Relaxed surfaces of V3S (P42/nbc)

Miller indices refer to the conventional cell with roughly a = 9.3 Å, c = 4.6 Å. A slab's termination, or an adsorbate's site, needn't be the most stable one. Unless it was free, the lattice is the bulk crystal's, which may come from another functional.

A (110) slab (16 S and 48 V atoms), relaxed in r2SCAN with the first 32 atoms held:
64
Lattice="4.6244 0 0 0 13.1193 0 0 0 26.4425" pbc="T T F"
V 1.156 0 6.369
V 3.468 6.56 6.369
S 4.514 1.878 6.471
S 2.202 4.681 6.471
S 0.11 8.438 6.471
S 2.423 11.241 6.471
V 2.244 2.378 6.637
V 4.556 4.181 6.637
V 2.381 8.938 6.637
V 0.069 10.741 6.637
V 3.468 0 7.484
V 1.156 6.56 7.484
V 1.092 1.204 8.662
V 3.438 2.59 8.671
V 1.126 3.969 8.671
V 3.404 5.355 8.662
V 3.533 7.764 8.662
V 1.186 9.15 8.671
V 3.498 10.529 8.671
V 1.221 11.915 8.662
V 3.468 0 9.869
V 1.156 6.56 9.869
S 2.312 1.909 10.6
S 0 4.651 10.6
S 2.312 8.468 10.6
S 0 11.211 10.6
V 0 2.313 11.005
V 2.312 4.246 11.005
V 0 8.873 11.005
V 2.312 10.806 11.005
V 1.156 0 11.353
V 3.468 6.56 11.353
V 3.468 0 12.599
V 1.156 6.56 12.599
V 2.314 2.332 12.94
V 0.002 4.228 12.94
V 2.31 8.892 12.94
V 4.622 10.787 12.94
S 4.614 1.896 13.358
S 2.302 4.663 13.358
S 0.01 8.456 13.358
S 2.322 11.223 13.358
V 1.156 0 14.069
V 3.468 6.56 14.069
V 3.4 1.205 15.293
V 1.125 2.589 15.273
V 3.437 3.971 15.273
V 1.088 5.355 15.293
V 1.225 7.764 15.293
V 3.499 9.149 15.273
V 1.187 10.53 15.273
V 3.537 11.915 15.293
V 1.156 0 16.461
V 3.468 6.56 16.461
V 4.554 2.38 17.305
V 2.242 4.18 17.305
V 0.07 8.939 17.305
V 2.383 10.74 17.305
S 2.2 1.876 17.482
S 4.512 4.684 17.482
S 2.425 8.435 17.482
S 0.112 11.244 17.482
V 3.468 0 17.585
V 1.156 6.56 17.585

A (110) slab with CO added as an adsorbate (1 C, 1 O, 32 S and 96 V atoms), relaxed in r2SCAN with the first 64 atoms held:
130
Lattice="9.2488 0 0 0 13.1193 0 0 0 26.4425" pbc="T T F"
V 1.156 0 6.369
V 5.781 0 6.369
V 3.468 6.56 6.369
V 8.093 6.56 6.369
S 4.514 1.878 6.471
S 9.138 1.878 6.471
S 2.202 4.681 6.471
S 6.826 4.681 6.471
S 0.11 8.438 6.471
S 4.735 8.438 6.471
S 2.423 11.241 6.471
S 7.047 11.241 6.471
V 2.244 2.378 6.637
V 6.868 2.378 6.637
V 4.556 4.181 6.637
V 9.18 4.181 6.637
V 2.381 8.938 6.637
V 7.005 8.938 6.637
V 0.069 10.741 6.637
V 4.693 10.741 6.637
V 3.468 0 7.484
V 8.093 0 7.484
V 1.156 6.56 7.484
V 5.781 6.56 7.484
V 1.092 1.204 8.662
V 5.716 1.204 8.662
V 3.438 2.59 8.671
V 8.063 2.59 8.671
V 1.126 3.969 8.671
V 5.75 3.969 8.671
V 3.404 5.355 8.662
V 8.028 5.355 8.662
V 3.533 7.764 8.662
V 8.157 7.764 8.662
V 1.186 9.15 8.671
V 5.811 9.15 8.671
V 3.498 10.529 8.671
V 8.123 10.529 8.671
V 1.221 11.915 8.662
V 5.845 11.915 8.662
V 3.468 0 9.869
V 8.093 0 9.869
V 1.156 6.56 9.869
V 5.781 6.56 9.869
S 2.312 1.909 10.6
S 6.937 1.909 10.6
S 0 4.651 10.6
S 4.624 4.651 10.6
S 2.312 8.468 10.6
S 6.937 8.468 10.6
S 0 11.211 10.6
S 4.624 11.211 10.6
V 0 2.313 11.005
V 4.624 2.313 11.005
V 2.312 4.246 11.005
V 6.937 4.246 11.005
V 0 8.873 11.005
V 4.624 8.873 11.005
V 2.312 10.806 11.005
V 6.937 10.806 11.005
V 1.156 0 11.353
V 5.781 0 11.353
V 3.468 6.56 11.353
V 8.093 6.56 11.353
V 1.14 6.534 12.598
V 5.762 6.528 12.578
V 3.485 13.089 12.609
V 8.106 13.097 12.602
V 2.331 2.315 12.934
V 6.951 2.323 12.937
V 4.614 4.217 12.946
V 9.243 4.218 12.941
V 2.289 8.879 12.923
V 6.929 8.88 12.933
V 0.016 10.793 12.943
V 4.645 10.772 12.951
S 0.01 1.873 13.343
S 4.635 1.869 13.345
S 4.609 8.413 13.304
S 9.239 8.443 13.329
S 2.287 4.634 13.375
S 6.909 4.644 13.366
S 2.348 11.188 13.4
S 6.972 11.195 13.394
V 3.431 6.549 14.07
V 8.063 6.559 14.067
V 1.187 13.107 14.08
V 5.812 13.107 14.08
V 1.149 2.609 15.24
V 5.81 7.775 15.244
V 3.473 9.178 15.179
V 8.078 9.189 15.207
V 3.437 1.201 15.295
V 8.057 1.224 15.295
V 5.771 2.606 15.251
V 3.428 3.979 15.303
V 8.052 4.001 15.283
V 1.082 5.362 15.298
V 5.678 5.361 15.293
V 1.146 7.767 15.265
V 1.206 10.516 15.335
V 5.852 10.545 15.342
V 3.578 11.902 15.335
V 8.204 11.929 15.315
V 8.075 6.619 16.439
V 1.193 0.048 16.477
V 5.813 0.046 16.482
V 3.435 6.598 16.471
S 2.392 8.534 17.209
V 4.654 9.051 17.228
V 4.592 2.448 17.286
V 9.206 2.449 17.278
V 2.234 4.25 17.325
V 6.872 4.243 17.302
S 6.989 8.542 17.293
S 2.232 1.951 17.433
S 9.153 4.758 17.446
V 2.419 10.837 17.359
V 7.037 10.849 17.368
S 6.86 1.941 17.465
S 4.511 4.752 17.521
V 5.755 6.646 17.54
V 0.082 9.003 17.458
S 0.142 11.31 17.525
V 3.506 0.083 17.603
V 8.126 0.067 17.6
S 4.774 11.326 17.621
V 1.117 6.66 17.733
C 0.188 8.014 19.082
O 0.554 7.059 19.741

A (110) slab with CO added as an adsorbate (1 C, 1 O, 32 S and 96 V atoms), relaxed in r2SCAN with the first 64 atoms held:
130
Lattice="9.2488 0 0 0 13.1193 0 0 0 26.4425" pbc="T T F"
V 1.156 0 6.369
V 5.781 0 6.369
V 3.468 6.56 6.369
V 8.093 6.56 6.369
S 4.514 1.878 6.471
S 9.138 1.878 6.471
S 2.202 4.681 6.471
S 6.826 4.681 6.471
S 0.11 8.438 6.471
S 4.735 8.438 6.471
S 2.423 11.241 6.471
S 7.047 11.241 6.471
V 2.244 2.378 6.637
V 6.868 2.378 6.637
V 4.556 4.181 6.637
V 9.18 4.181 6.637
V 2.381 8.938 6.637
V 7.005 8.938 6.637
V 0.069 10.741 6.637
V 4.693 10.741 6.637
V 3.468 0 7.484
V 8.093 0 7.484
V 1.156 6.56 7.484
V 5.781 6.56 7.484
V 1.092 1.204 8.662
V 5.716 1.204 8.662
V 3.438 2.59 8.671
V 8.063 2.59 8.671
V 1.126 3.969 8.671
V 5.75 3.969 8.671
V 3.404 5.355 8.662
V 8.028 5.355 8.662
V 3.533 7.764 8.662
V 8.157 7.764 8.662
V 1.186 9.15 8.671
V 5.811 9.15 8.671
V 3.498 10.529 8.671
V 8.123 10.529 8.671
V 1.221 11.915 8.662
V 5.845 11.915 8.662
V 3.468 0 9.869
V 8.093 0 9.869
V 1.156 6.56 9.869
V 5.781 6.56 9.869
S 2.312 1.909 10.6
S 6.937 1.909 10.6
S 0 4.651 10.6
S 4.624 4.651 10.6
S 2.312 8.468 10.6
S 6.937 8.468 10.6
S 0 11.211 10.6
S 4.624 11.211 10.6
V 0 2.313 11.005
V 4.624 2.313 11.005
V 2.312 4.246 11.005
V 6.937 4.246 11.005
V 0 8.873 11.005
V 4.624 8.873 11.005
V 2.312 10.806 11.005
V 6.937 10.806 11.005
V 1.156 0 11.353
V 5.781 0 11.353
V 3.468 6.56 11.353
V 8.093 6.56 11.353
V 1.145 6.536 12.584
V 5.771 6.543 12.602
V 3.473 13.106 12.601
V 8.101 13.099 12.605
V 2.319 2.324 12.938
V 6.946 2.319 12.936
V 4.622 4.221 12.94
V 9.243 4.216 12.945
V 2.306 8.882 12.937
V 6.921 8.882 12.931
V 0.011 10.775 12.947
V 4.629 10.787 12.937
S 4.629 8.448 13.345
S 9.243 8.426 13.32
S 4.621 1.882 13.35
S 9.248 1.876 13.352
S 6.916 4.643 13.371
S 2.292 4.652 13.357
S 2.336 11.203 13.379
S 6.96 11.202 13.381
V 8.074 6.549 14.07
V 3.452 6.558 14.073
V 1.172 13.108 14.074
V 5.794 13.11 14.074
V 5.765 2.594 15.25
V 1.206 7.76 15.249
V 3.471 9.18 15.222
V 8.105 9.154 15.213
V 3.415 1.215 15.299
V 8.043 1.191 15.297
V 1.134 2.588 15.264
V 3.433 3.988 15.27
V 8.055 3.966 15.29
V 1.069 5.345 15.291
V 5.709 5.36 15.303
V 5.797 7.772 15.294
V 1.208 10.534 15.313
V 5.817 10.518 15.3
V 3.553 11.924 15.304
V 8.183 11.894 15.319
V 1.17 0.019 16.475
V 5.798 0.021 16.468
V 3.446 6.583 16.468
V 8.095 6.571 16.457
V 0.047 9.012 17.242
V 4.568 2.407 17.289
V 9.2 2.41 17.291
V 2.244 4.194 17.295
V 6.863 4.202 17.313
S 2.365 8.51 17.298
S 7.057 8.465 17.341
V 2.395 10.814 17.343
V 7.015 10.769 17.32
S 4.526 4.71 17.44
V 4.698 8.96 17.414
S 2.219 1.897 17.486
S 6.839 1.906 17.457
S 9.139 4.712 17.514
S 4.746 11.276 17.486
V 3.484 0.03 17.608
V 8.102 0.035 17.597
V 1.136 6.599 17.562
S 0.125 11.29 17.576
V 5.774 6.609 17.709
C 4.864 7.618 19.062
O 4.4 8.576 19.627

A (110) slab (32 S and 96 V atoms), relaxed in r2SCAN with the first 64 atoms held:
128
Lattice="9.2488 0 0 0 13.1193 0 0 0 26.4425" pbc="T T F"
V 1.156 0 6.369
V 5.781 0 6.369
V 3.468 6.56 6.369
V 8.093 6.56 6.369
S 4.514 1.878 6.471
S 9.138 1.878 6.471
S 2.202 4.681 6.471
S 6.826 4.681 6.471
S 0.11 8.438 6.471
S 4.735 8.438 6.471
S 2.423 11.241 6.471
S 7.047 11.241 6.471
V 2.244 2.378 6.637
V 6.868 2.378 6.637
V 4.556 4.181 6.637
V 9.18 4.181 6.637
V 2.381 8.938 6.637
V 7.005 8.938 6.637
V 0.069 10.741 6.637
V 4.693 10.741 6.637
V 3.468 0 7.484
V 8.093 0 7.484
V 1.156 6.56 7.484
V 5.781 6.56 7.484
V 1.092 1.204 8.662
V 5.716 1.204 8.662
V 3.438 2.59 8.671
V 8.063 2.59 8.671
V 1.126 3.969 8.671
V 5.75 3.969 8.671
V 3.404 5.355 8.662
V 8.028 5.355 8.662
V 3.533 7.764 8.662
V 8.157 7.764 8.662
V 1.186 9.15 8.671
V 5.811 9.15 8.671
V 3.498 10.529 8.671
V 8.123 10.529 8.671
V 1.221 11.915 8.662
V 5.845 11.915 8.662
V 3.468 0 9.869
V 8.093 0 9.869
V 1.156 6.56 9.869
V 5.781 6.56 9.869
S 2.312 1.909 10.6
S 6.937 1.909 10.6
S 0 4.651 10.6
S 4.624 4.651 10.6
S 2.312 8.468 10.6
S 6.937 8.468 10.6
S 0 11.211 10.6
S 4.624 11.211 10.6
V 0 2.313 11.005
V 4.624 2.313 11.005
V 2.312 4.246 11.005
V 6.937 4.246 11.005
V 0 8.873 11.005
V 4.624 8.873 11.005
V 2.312 10.806 11.005
V 6.937 10.806 11.005
V 1.156 0 11.353
V 5.781 0 11.353
V 3.468 6.56 11.353
V 8.093 6.56 11.353
V 3.47 0 12.597
V 8.094 0 12.597
V 1.157 6.56 12.596
V 5.781 6.559 12.597
V 2.315 2.332 12.939
V 6.939 2.333 12.94
V 0.003 4.226 12.939
V 4.627 4.227 12.94
V 2.311 8.892 12.939
V 6.936 8.892 12.94
V 4.624 10.786 12.94
V 9.248 10.787 12.939
S 4.615 1.896 13.358
S 9.239 1.896 13.358
S 2.302 4.664 13.358
S 6.927 4.664 13.357
S 0.012 8.455 13.358
S 4.636 8.455 13.357
S 2.324 11.223 13.357
S 6.948 11.224 13.357
V 1.158 0 14.069
V 5.782 0 14.069
V 3.469 6.559 14.069
V 8.094 6.56 14.069
V 3.402 1.204 15.294
V 8.025 1.204 15.294
V 1.127 2.588 15.271
V 5.751 2.588 15.273
V 3.44 3.971 15.271
V 8.064 3.971 15.271
V 1.09 5.355 15.294
V 5.714 5.355 15.293
V 1.226 7.764 15.294
V 5.851 7.765 15.293
V 3.5 9.147 15.272
V 8.124 9.148 15.273
V 1.188 10.53 15.271
V 5.813 10.531 15.273
V 3.538 11.913 15.294
V 8.163 11.914 15.293
V 1.159 0 16.463
V 5.783 0 16.463
V 3.471 6.56 16.463
V 8.094 6.559 16.462
V 4.556 2.38 17.304
V 9.18 2.381 17.303
V 2.244 4.178 17.302
V 6.869 4.178 17.302
V 0.073 8.939 17.304
V 4.696 8.941 17.302
V 2.385 10.735 17.301
V 7.009 10.737 17.302
S 2.201 1.875 17.483
S 6.826 1.875 17.486
S 4.515 4.684 17.48
S 9.139 4.684 17.481
S 2.427 8.433 17.484
S 7.051 8.435 17.483
S 0.114 11.243 17.48
S 4.737 11.245 17.482
V 3.47 0.002 17.586
V 8.095 0.001 17.584
V 1.159 6.559 17.587
V 5.785 6.559 17.584

A (201) slab (32 S and 96 V atoms), relaxed in r2SCAN with the first 48 atoms held:
128
Lattice="9.2767 0 0 0 13.0996 0 0 0 27.4284" pbc="T T F"
V 8.839 3.752 11.682
V 0.437 10.302 11.682
S 6.958 5.147 11.924
S 2.319 11.697 11.924
V 6.125 0.197 11.961
V 3.152 6.747 11.961
S 0.38 1.603 12.192
S 4.258 1.603 12.192
S 5.018 8.153 12.192
S 8.897 8.153 12.192
V 6.125 3.009 12.423
V 3.152 9.558 12.423
S 2.319 4.609 12.461
S 6.958 11.159 12.461
V 0.437 6.004 12.702
V 8.839 12.554 12.702
V 2.319 0.635 13.157
V 6.958 7.185 13.157
V 5.076 5.384 13.32
V 4.201 11.934 13.32
V 7.79 1.83 13.599
V 1.487 8.38 13.599
V 0.952 3.235 13.83
V 3.686 3.235 13.83
V 5.591 9.785 13.83
V 8.324 9.785 13.83
V 7.79 4.641 14.061
V 1.487 11.191 14.061
V 5.076 1.086 14.34
V 4.201 7.636 14.34
V 2.319 5.836 14.502
V 6.958 12.386 14.502
V 0.437 0.467 14.957
V 8.839 7.017 14.957
S 2.319 1.862 15.199
V 6.125 3.462 15.236
S 6.958 8.412 15.199
V 3.152 10.012 15.236
S 0.38 4.868 15.467
S 4.258 4.868 15.467
S 5.018 11.418 15.467
S 8.897 11.418 15.467
S 6.958 1.324 15.735
V 6.125 6.274 15.698
S 2.319 7.874 15.735
V 3.152 12.823 15.698
V 8.839 2.719 15.977
V 0.437 9.269 15.977
S 0.707 1.659 7.127
S 8.57 8.209 7.127
S 5.28 6.378 7.7
S 3.997 12.928 7.7
V 8.218 3.203 7.77
V 1.473 4.045 7.754
V 1.059 9.752 7.77
V 7.804 10.595 7.754
V 7.566 5.935 7.912
V 1.711 12.485 7.912
V 5.468 4.138 8.202
V 3.809 10.688 8.202
V 8.453 0.361 8.425
S 6.521 1.864 8.379
V 0.824 6.91 8.425
S 2.756 8.414 8.379
V 2.57 1.512 8.62
V 6.707 8.062 8.62
V 3.176 3.679 9.132
S 9.074 4.863 9.092
V 3.402 6.257 9.117
V 6.1 10.229 9.132
S 0.203 11.413 9.092
V 5.875 12.806 9.117
V 0.5 2.614 9.575
V 8.777 9.164 9.575
V 7.021 3.894 9.885
V 2.255 10.444 9.885
V 5.011 2.077 10.097
V 4.265 8.627 10.097
V 5.659 6.379 10.2
V 3.618 12.929 10.2
V 1.571 5.151 10.403
V 7.706 11.701 10.403
V 8.307 6.513 10.523
V 0.97 13.062 10.523
V 7.744 1.373 10.697
V 1.533 7.923 10.697
V 4.332 4.406 11.072
V 4.944 10.956 11.072
V 2.351 2.531 11.246
V 6.926 9.08 11.246
V 4.24 2.038 16.555
V 5.037 8.587 16.555
V 2.394 3.972 16.661
V 6.883 10.522 16.661
V 7.833 5.044 16.923
V 1.444 11.593 16.923
V 8.383 0.001 17.034
V 0.894 6.551 17.034
V 3.673 6.524 17.083
V 5.604 13.073 17.083
V 1.554 1.333 17.318
V 7.723 7.882 17.318
V 5.164 4.295 17.481
V 4.112 10.844 17.481
V 6.753 2.322 17.886
V 2.523 8.872 17.886
V 0.836 3.914 18.354
V 8.44 10.464 18.354
V 3.237 0.054 18.476
V 6.04 6.604 18.476
S 8.876 1.656 18.669
S 0.401 8.205 18.669
V 3.569 2.495 18.845
V 5.708 9.045 18.845
S 6.886 4.405 19.102
V 3.691 5.056 19.087
S 2.39 10.955 19.102
V 5.586 11.606 19.087
V 8.497 6.073 19.157
V 1.797 6.227 19.221
V 0.78 12.623 19.157
V 7.48 12.776 19.221
S 5.347 0.909 19.344
S 3.93 7.459 19.344
V 1.476 1.699 19.911
V 7.801 8.249 19.911
S 2.135 3.88 20.399
S 7.142 10.43 20.399

A (101) slab (24 S and 72 V atoms), relaxed in r2SCAN with the first 38 atoms held:
96
Lattice="9.2767 0 0 0 10.3655 0 0 0 27.7187" pbc="T T F"
V 3.152 3.311 11.419
V 7.79 8.494 11.419
S 2.319 5.498 11.621
S 6.958 4.818 11.96
V 1.487 1.822 12.161
V 6.125 7.004 12.161
V 2.319 9.488 12.215
V 4.201 0.882 12.63
V 8.839 6.065 12.63
V 5.591 3.082 12.825
V 8.324 3.082 12.825
S 0.38 8.265 12.825
S 4.258 8.265 12.825
V 8.839 0.1 13.02
V 4.201 5.282 13.02
V 2.319 7.042 13.435
V 1.487 4.343 13.488
V 6.125 9.526 13.488
S 6.958 1.347 13.69
S 2.319 0.667 14.029
V 3.152 2.853 14.231
V 7.79 8.036 14.231
V 6.958 5.337 14.284
V 0.437 1.914 14.699
V 5.076 7.096 14.699
S 5.018 4.114 14.894
S 8.897 4.114 14.894
V 0.952 9.297 14.894
V 3.686 9.297 14.894
V 5.076 1.131 15.089
V 0.437 6.314 15.089
V 6.958 2.89 15.504
V 7.79 0.192 15.557
V 3.152 5.374 15.557
S 2.319 7.561 15.759
S 6.958 6.881 16.098
V 1.487 3.885 16.3
V 6.125 9.067 16.3
V 7.718 6.241 7.564
S 6.755 2.65 7.785
V 6.374 5.009 8.061
S 0.775 10.18 8.092
S 4.229 5.99 8.524
V 8.815 3.795 8.64
V 4.624 9.034 8.632
S 0.477 6.107 8.67
V 8.221 1.045 8.756
V 4.21 3.281 8.914
V 8.715 8.316 8.898
V 5.561 0.996 8.968
V 1.576 2.215 9.281
V 2.336 4.855 9.383
V 6.104 7.335 9.406
S 6.875 9.573 9.4
V 2.276 9.039 9.507
V 7.027 3.263 10.15
V 7.836 5.947 10.143
V 3.225 0.824 10.225
V 5.094 4.97 10.529
V 0.511 10.155 10.559
S 8.945 2.021 10.718
V 0.968 7.24 10.73
V 3.711 7.211 10.744
S 5.037 2.165 10.807
V 0.469 4.201 10.913
V 5.03 9.344 10.922
V 6.981 0.768 11.326
V 2.296 1.245 16.393
V 4.246 3.035 16.796
V 8.808 8.178 16.806
S 4.24 10.214 16.912
V 8.309 5.139 16.989
V 5.566 5.168 16.975
S 0.332 10.357 17.001
V 8.766 2.224 17.16
V 4.182 7.409 17.19
V 6.052 1.189 17.493
V 1.441 6.432 17.576
V 2.25 9.115 17.569
V 7.001 3.34 18.212
S 2.402 2.805 18.319
V 3.173 5.044 18.313
V 6.941 7.523 18.336
V 7.701 10.163 18.438
V 3.715 1.017 18.751
V 0.562 4.062 18.82
V 5.066 9.097 18.804
V 1.055 0.968 18.963
S 8.799 6.271 19.049
V 4.653 3.344 19.086
V 0.461 8.584 19.078
S 5.048 6.389 19.195
S 8.501 2.199 19.626
V 2.903 7.37 19.658
S 2.521 9.728 19.933
V 1.558 6.138 20.155

A (211) slab (32 S and 96 V atoms), relaxed in r2SCAN with the first 48 atoms held:
128
Lattice="10.3655 0 0 -4.1262 12.4327 0 0 0 26.6595" pbc="T T F"
V 0.149 5.744 11.159
V 3.269 11.96 11.159
S 3.132 5.916 11.267
V 6.115 6.003 11.45
V -1.859 9.714 11.469
V -1.131 12.22 11.45
V 6.252 11.706 11.648
S 5.899 3.668 11.659
V 4.164 2.072 11.924
S 4.516 10.11 11.912
V 1.181 1.557 12.121
V 1.909 4.063 12.103
V 4.301 7.774 12.121
S 7.283 7.861 12.305
V 7.146 1.817 12.412
V -0.1 8.034 12.412
V -0.79 3.407 12.617
V 2.33 9.623 12.617
S 9.346 1.078 12.811
V 4.355 4.875 13.013
V -1.822 6.026 13.053
V 1.298 12.243 13.053
V 2.101 6.867 13.192
S -2.378 11.262 13.203
S 0.365 5.271 13.456
V 6.252 9.666 13.468
V 7.054 4.29 13.607
V -0.192 10.506 13.607
V 3.997 11.657 13.647
S 3.132 3.022 13.849
V 2.903 0.693 14.043
V 6.023 6.91 14.043
V 5.332 2.283 14.247
V -1.914 8.499 14.247
S 1.069 8.672 14.355
V 0.932 2.542 14.538
V 4.052 8.759 14.538
V 0.204 0.037 14.557
V 8.315 2.028 14.736
S 3.836 6.423 14.747
S 6.579 0.432 15
V 2.101 4.827 15.012
V -0.882 4.313 15.209
V -0.154 6.819 15.191
V 2.237 10.529 15.209
S 5.22 10.616 15.393
V 5.083 4.573 15.5
V -2.163 10.789 15.5
V 2.246 0.452 7.356
V 0.456 3.989 7.407
S 0.281 11.841 7.395
S 3.273 10.065 7.589
V 3.468 5.059 7.725
V -0.13 1.598 7.806
V 8.184 5.809 7.915
V 2.769 7.732 8.033
S -3.186 10.943 8.018
S 4.91 3.152 8.103
V 2.29 2.81 8.19
S 7.981 0.962 8.312
V 5.423 9.238 8.275
V 1.012 9.515 8.383
V 8.512 3.25 8.477
V 0.244 7.081 8.462
S 6.456 7.226 8.545
V -2.138 8.814 8.644
V 2.154 11.82 8.896
V 3.946 1.116 9.004
V 6.289 4.931 9.114
S -0.581 5.078 9.175
V -0.977 10.872 9.169
V 1.908 5.329 9.288
V 5.2 11.564 9.319
V 1.23 0.481 9.547
V 4.325 6.899 9.516
V 6.42 2.124 9.829
V 3.386 9.577 9.948
V 0.327 3.172 10.044
V 4.116 4.091 10.133
S -0.33 8.594 10.104
V -2.084 6.895 10.305
S 2.463 2.342 10.43
V 9.085 1.475 10.492
V 1.863 7.796 10.537
V 6.079 8.875 10.507
S 5.246 0.318 10.807
V 8.124 4.197 10.839
V 0.864 10.403 10.968
V 7.488 6.13 15.691
V 0.228 12.335 15.821
S 7.232 3.782 15.852
V 6.49 8.737 16.123
S -0.35 1.758 16.23
V 3.394 2.625 16.167
V 2.273 7.657 16.153
V 0.071 9.637 16.355
V 8.363 0.009 16.527
V 1.786 0.928 16.616
S -1.683 7.939 16.555
V 4.966 6.956 16.711
V 6.058 1.975 16.831
V 0.882 3.619 17.113
V 4.028 9.633 17.144
V 3.152 4.969 17.341
V 6.445 11.204 17.371
V -1.036 5.66 17.491
S -1.432 11.455 17.484
V 2.064 11.601 17.546
V 8.533 2.984 17.656
V 6.198 4.713 17.764
V 0.124 7.718 18.015
S 1.896 9.307 18.114
V 3.967 0.85 18.182
V -2.257 9.452 18.197
S 4.497 3.137 18.347
V 7.34 7.018 18.276
V 2.929 7.294 18.385
V -0.177 1.29 18.469
S 7.569 0.948 18.557
S 1.173 5.59 18.641
V 5.584 8.8 18.626
V 0.168 10.723 18.744
V 2.243 2.502 18.853
V 4.884 11.474 18.934
S 5.079 6.467 19.071
V 1.657 0.11 19.252
V -0.133 3.648 19.304
S 8.071 4.691 19.264

A (211) slab (32 S and 96 V atoms), relaxed in r2SCAN with the first 52 atoms held:
128
Lattice="10.3655 0 0 -4.1262 12.4327 0 0 0 27.4665" pbc="T T F"
V 0.84 3.449 11.358
V 3.959 9.665 11.358
V 3.269 5.038 11.563
V 6.389 11.254 11.563
S -0.994 11.427 11.67
V 8.507 2.792 11.872
V -1.131 5.298 11.854
V 1.989 11.514 11.854
V 6.252 4.784 12.051
S 1.773 9.178 12.063
S 4.516 3.188 12.316
V 0.037 7.582 12.327
V 4.301 0.852 12.525
V 7.42 7.068 12.525
V -2.218 9.574 12.506
S 7.283 0.939 12.708
V -0.1 1.112 12.816
V 3.02 7.328 12.816
V 2.33 2.701 13.02
V 5.449 8.917 13.02
S 5.22 6.588 13.214
V 0.229 10.386 13.416
V 1.298 5.321 13.456
V 4.418 11.537 13.456
S 7.987 4.34 13.607
V -2.026 12.378 13.595
V 6.252 2.744 13.871
S 6.604 10.782 13.86
V -0.192 3.584 14.01
V 2.928 9.801 14.01
V 3.997 4.735 14.05
S -0.994 8.533 14.252
V -1.223 6.204 14.446
V 1.896 12.42 14.446
V 8.452 1.577 14.651
V 1.206 7.794 14.651
S 1.069 1.75 14.758
V 4.052 1.837 14.942
V 7.171 8.053 14.942
V 6.443 5.547 14.96
V 4.189 7.539 15.139
S -0.29 11.934 15.151
S 2.453 5.943 15.404
V -2.026 10.338 15.415
V 2.237 3.607 15.613
V 5.357 9.824 15.613
V 6.085 12.33 15.594
S 5.22 3.694 15.796
V 8.203 3.867 15.904
V 0.957 10.083 15.904
V 0.267 5.456 16.109
V 3.386 11.673 16.109
S -2.391 11.556 7.274
V 1.148 11.945 7.506
V 6.756 9.585 7.902
V -0.207 10.643 7.932
S 3.26 3.174 8.001
V 2.88 0.86 8.349
V 6.143 7.057 8.292
V 3.968 11.323 8.28
S 7.201 3.992 8.487
S 0.748 8.516 8.509
V 5.459 2.239 8.609
V -1.9 8.299 8.594
V 1.035 2.586 8.811
S 3.867 6.426 8.778
V 0.24 0.106 8.854
V 4.358 8.725 8.893
V 8.26 1.927 9.034
S 6.573 0.344 9.268
V 2.13 4.825 9.344
V -0.923 4.092 9.494
V 2.141 10.369 9.455
V -0.158 6.63 9.602
S 5.528 10.595 9.619
V -2.208 10.9 9.649
V 5.224 4.588 9.716
V 7.498 5.986 9.898
V 0.214 12.415 9.961
V 2.29 7.606 10.213
V 3.403 2.639 10.35
S -0.338 1.668 10.486
V 6.571 8.736 10.459
V -0.04 9.561 10.537
S -1.687 7.856 10.821
V 4.209 12.377 10.773
V 1.866 0.883 10.942
V 4.999 6.984 10.884
V 6.074 1.958 10.954
S 1.136 5.815 11.235
S 3.09 9.306 16.231
V 2.278 0.731 16.513
V 6.486 1.806 16.524
S 5.913 7.266 16.645
V -0.773 8.138 16.582
V 0.017 2.744 16.693
V 4.266 5.561 16.93
S 8.69 1.021 16.98
V 8.02 6.386 17.007
V 4.949 0.05 17.116
V 1.936 7.516 17.254
V 4.012 2.706 17.505
V 7.093 9.135 17.568
V 6.434 4.221 17.817
S -1.302 4.527 17.847
V -0.998 10.533 17.75
V 4.384 8.492 17.865
V 2.085 4.752 18.012
V 5.149 11.029 17.973
V 2.096 10.297 18.123
S 1.779 2.345 18.198
V 0.092 0.762 18.433
V 8.112 2.583 18.613
V -0.132 6.396 18.573
V 7.317 0.103 18.655
S 0.359 8.695 18.689
V 2.893 0.45 18.858
V 6.126 6.822 18.873
S 3.477 6.605 18.958
S -2.975 11.129 18.98
V 5.472 1.828 19.118
V 0.258 3.798 19.186
V -1.917 8.065 19.174
V 4.433 4.478 19.535
S 0.966 11.947 19.465
V 7.836 5.537 19.565
V 3.078 3.177 19.96
S 6.617 3.565 20.192
